Relaxed structures from a DFT study of Re on Cu's site at the 1/2⟨110⟩ edge dislocation in Cu (Fm-3m)

They can include metastable forms and reference structures, such as a clean host or a free molecule. Learned potentials proposed many of the starting structures, and made any amorphous part.

The defect in the perfect supercell (Cu287Re), relaxed in PBEsol with the first 48 atoms held:
288
Lattice="20.1574 0 0 10.0787 18.5157 0 0 0 8.7284" pbc="T T T"
Cu 5.039 6.172 0
Cu 7.559 6.172 0
Cu 10.079 6.172 0
Cu 12.598 6.172 0
Cu 8.819 2.057 0.727
Cu 16.378 8.229 0.727
Cu 18.898 8.229 0.727
Cu 21.417 8.229 0.727
Cu 18.898 14.401 0.727
Cu 7.559 4.115 1.455
Cu 10.079 4.115 1.455
Cu 17.638 10.287 1.455
Cu 20.157 10.287 1.455
Cu 8.819 0 2.182
Cu 6.299 6.172 2.182
Cu 8.819 6.172 2.182
Cu 11.339 6.172 2.182
Cu 18.898 12.344 2.182
Cu 15.118 8.229 2.91
Cu 17.638 8.229 2.91
Cu 20.157 8.229 2.91
Cu 22.677 8.229 2.91
Cu 8.819 4.115 3.637
Cu 18.898 10.287 3.637
Cu 5.039 6.172 4.364
Cu 7.559 6.172 4.364
Cu 10.079 6.172 4.364
Cu 12.598 6.172 4.364
Cu 8.819 2.057 5.092
Cu 16.378 8.229 5.092
Cu 18.898 8.229 5.092
Cu 21.417 8.229 5.092
Cu 18.898 14.401 5.092
Cu 7.559 4.115 5.819
Cu 10.079 4.115 5.819
Cu 17.638 10.287 5.819
Cu 20.157 10.287 5.819
Cu 8.819 0 6.546
Cu 6.299 6.172 6.546
Cu 8.819 6.172 6.546
Cu 11.339 6.172 6.546
Cu 18.898 12.344 6.546
Cu 15.118 8.229 7.274
Cu 17.638 8.229 7.274
Cu 20.157 8.229 7.274
Cu 22.677 8.229 7.274
Cu 8.819 4.115 8.001
Cu 18.898 10.287 8.001
Cu 0.016 0.026 0.008
Cu 2.531 0.005 0.003
Cu 5.045 0.002 0.001
Cu 7.56 0.001 0.001
Cu 10.077 0.001 0
Cu 12.593 0 0.002
Cu 15.106 0.004 0.004
Cu 17.623 0.025 0.008
Cu 20.158 6.174 -0.001
Cu 7.559 12.334 0.006
Cu 10.082 12.332 0.007
Cu 12.601 12.342 0
Cu 15.122 12.344 0
Cu 22.677 12.343 0
Cu 1.269 2.071 0.73
Cu 3.784 2.06 0.729
Cu 6.301 2.058 0.729
Cu 11.336 2.057 0.729
Cu 13.852 2.06 0.729
Cu 16.368 2.07 0.73
Cu 18.897 2.072 0.724
Cu 6.298 8.229 0.729
Cu 8.819 8.226 0.731
Cu 11.339 8.228 0.729
Cu 13.86 8.227 0.728
Cu 23.935 8.227 0.728
Cu 8.822 14.378 0.745
Cu 11.348 14.398 0.731
Cu 13.863 14.402 0.726
Cu 16.381 14.401 0.726
Cu 21.417 14.401 0.727
Cu 23.937 14.4 0.726
Cu 26.452 14.397 0.732
Cu 2.525 4.123 1.456
Cu 5.04 4.115 1.456
Cu 12.596 4.114 1.456
Cu 15.112 4.122 1.457
Cu 17.636 4.119 1.453
Cu 20.158 4.119 1.454
Cu 7.559 10.283 1.459
Cu 10.08 10.282 1.46
Cu 12.601 10.285 1.455
Cu 15.119 10.288 1.455
Cu 22.677 10.287 1.455
Cu 25.196 10.285 1.455
Cu 10.099 16.46 1.48
Cu 12.615 16.461 1.453
Cu 15.125 16.46 1.458
Cu 17.64 16.459 1.455
Cu 20.156 16.458 1.454
Cu 22.671 16.458 1.458
Cu 25.182 16.459 1.453
Cu 27.704 16.458 1.48
Cu 1.27 0.007 2.186
Cu 3.787 0.004 2.185
Cu 6.302 0.002 2.183
Cu 11.335 0.001 2.183
Cu 13.851 0.001 2.186
Cu 16.368 0.005 2.186
Cu 18.897 0.007 2.18
Cu 3.782 6.175 2.184
Cu 13.856 6.174 2.184
Cu 16.378 6.173 2.182
Cu 18.898 6.176 2.179
Cu 21.418 6.174 2.181
Cu 8.82 12.333 2.196
Cu 11.341 12.343 2.184
Cu 13.861 12.346 2.181
Cu 16.381 12.344 2.18
Cu 21.416 12.343 2.18
Cu 23.937 12.344 2.181
Cu 26.456 12.342 2.185
Cu 2.524 2.061 2.91
Cu 5.043 2.06 2.913
Cu 7.56 2.059 2.911
Cu 10.077 2.058 2.91
Cu 12.595 2.058 2.913
Cu 15.113 2.058 2.91
Cu 17.635 2.06 2.904
Cu 20.158 2.06 2.904
Cu 5.04 8.23 2.911
Cu 7.559 8.227 2.911
Cu 10.079 8.227 2.912
Cu 12.598 8.231 2.911
Cu 10.083 14.398 2.92
Cu 12.603 14.403 2.908
Cu 15.123 14.401 2.907
Cu 17.64 14.401 2.909
Cu 20.157 14.4 2.909
Cu 22.674 14.4 2.908
Cu 25.194 14.4 2.909
Cu 27.715 14.397 2.921
Cu 3.78 4.115 3.638
Cu 6.3 4.117 3.638
Cu 11.337 4.116 3.638
Cu 13.857 4.114 3.639
Cu 16.377 4.114 3.635
Cu 18.897 4.123 3.631
Cu 21.416 4.115 3.635
Cu 6.301 10.286 3.64
Cu 8.82 10.278 3.644
Cu 11.34 10.287 3.639
Cu 13.86 10.287 3.636
Cu 16.38 10.285 3.636
Cu 21.416 10.285 3.636
Cu 23.936 10.286 3.636
Cu 11.357 16.459 3.639
Cu 13.866 16.459 3.637
Cu 16.383 16.459 3.637
Cu 18.898 16.458 3.637
Cu 21.413 16.458 3.637
Cu 23.93 16.457 3.638
Cu 26.439 16.458 3.637
Cu 28.977 16.458 3.638
Cu 0.002 0.004 4.354
Cu 2.523 0.001 4.366
Cu 5.043 0.001 4.366
Cu 7.559 0.001 4.365
Cu 10.077 0 4.364
Cu 12.594 0 4.367
Cu 17.634 0.003 4.356
Cu 15.118 6.17 4.363
Cu 17.637 6.174 4.362
Cu 20.158 6.174 4.363
Cu 22.676 6.17 4.363
Cu 7.559 12.341 4.371
Cu 10.082 12.34 4.371
Cu 12.604 12.342 4.364
Cu 15.122 12.343 4.361
Cu 17.639 12.343 4.363
Cu 20.157 12.343 4.363
Cu 22.674 12.341 4.361
Cu 25.193 12.34 4.364
Cu 25.192 18.514 4.366
Cu 1.26 2.058 5.09
Cu 3.78 2.057 5.094
Cu 6.301 2.058 5.094
Cu 11.336 2.057 5.094
Cu 13.856 2.055 5.094
Cu 16.376 2.058 5.09
Cu 18.897 2.068 5.079
Cu 6.298 8.227 5.093
Cu 8.819 8.225 5.095
Cu 11.339 8.228 5.092
Cu 13.861 8.227 5.09
Cu 23.934 8.226 5.09
Cu 8.82 14.393 5.095
Cu 11.349 14.396 5.089
Cu 13.866 14.399 5.088
Cu 16.382 14.4 5.091
Cu 21.415 14.399 5.09
Cu 23.93 14.397 5.089
Cu 26.447 14.394 5.089
Cu 2.521 4.116 5.819
Cu 5.039 4.114 5.819
Cu 12.598 4.113 5.819
Cu 15.115 4.116 5.82
Cu 17.636 4.118 5.814
Cu 20.157 4.117 5.815
Cu 7.559 10.281 5.821
Cu 10.081 10.281 5.821
Cu 12.605 10.279 5.817
Cu 15.12 10.287 5.818
Cu 22.676 10.286 5.819
Cu 25.192 10.277 5.818
Cu 10.091 16.458 5.795
Cu 12.613 16.458 5.822
Cu 15.124 16.459 5.816
Cu 17.64 16.459 5.819
Cu 20.156 16.458 5.819
Cu 22.67 16.457 5.817
Cu 25.181 16.456 5.822
Cu 27.697 16.456 5.795
Cu 1.265 0.004 6.543
Cu 3.78 0 6.549
Cu 6.3 0 6.547
Cu 11.336 0 6.548
Cu 13.854 -0.001 6.549
Cu 16.369 0.003 6.544
Cu 18.895 0.022 6.53
Cu 3.781 6.174 6.546
Cu 13.857 6.174 6.546
Cu 16.378 6.173 6.545
Cu 18.898 6.174 6.543
Cu 21.418 6.172 6.545
Cu 11.349 12.331 6.545
Cu 13.865 12.341 6.545
Cu 16.381 12.344 6.545
Cu 21.416 12.343 6.545
Cu 23.933 12.341 6.545
Cu 26.448 12.329 6.544
Cu 8.82 12.329 6.551
Cu 2.52 2.059 7.276
Cu 5.04 2.058 7.274
Cu 7.558 2.058 7.275
Cu 10.077 2.058 7.274
Cu 12.595 2.057 7.274
Cu 15.116 2.058 7.275
Cu 17.635 2.069 7.268
Cu 20.157 2.066 7.269
Cu 5.04 8.229 7.276
Cu 7.559 8.226 7.275
Cu 10.079 8.226 7.275
Cu 12.598 8.229 7.275
Cu 10.095 14.375 7.267
Cu 12.611 14.397 7.271
Cu 15.123 14.401 7.272
Cu 17.64 14.4 7.273
Cu 20.157 14.4 7.273
Cu 22.672 14.399 7.273
Cu 25.186 14.396 7.272
Cu 27.7 14.374 7.267
Cu 3.78 4.116 8.001
Cu 6.3 4.116 8.001
Cu 11.338 4.115 8.001
Cu 13.856 4.115 8.002
Cu 16.377 4.117 8
Cu 18.897 4.125 7.998
Cu 21.416 4.117 7.999
Cu 6.3 10.283 8.004
Cu 8.819 10.276 8.005
Cu 11.34 10.284 8.003
Cu 13.861 10.286 8.001
Cu 16.379 10.286 8.001
Cu 21.417 10.285 8.001
Cu 23.937 10.284 8.002
Cu 11.371 16.458 8.002
Cu 13.879 16.459 8.001
Cu 16.386 16.459 8
Cu 18.898 16.459 8.001
Cu 21.41 16.458 8.002
Cu 23.916 16.457 8.002
Cu 26.425 16.458 8.001
Re 28.977 16.458 8.002
Cu 15.118 6.172 8.727
Cu 17.637 6.175 8.728
Cu 22.677 6.172 8.727
Cu 17.64 12.343 8.728
Cu 20.159 12.343 8.727
Cu 25.197 12.342 8.727
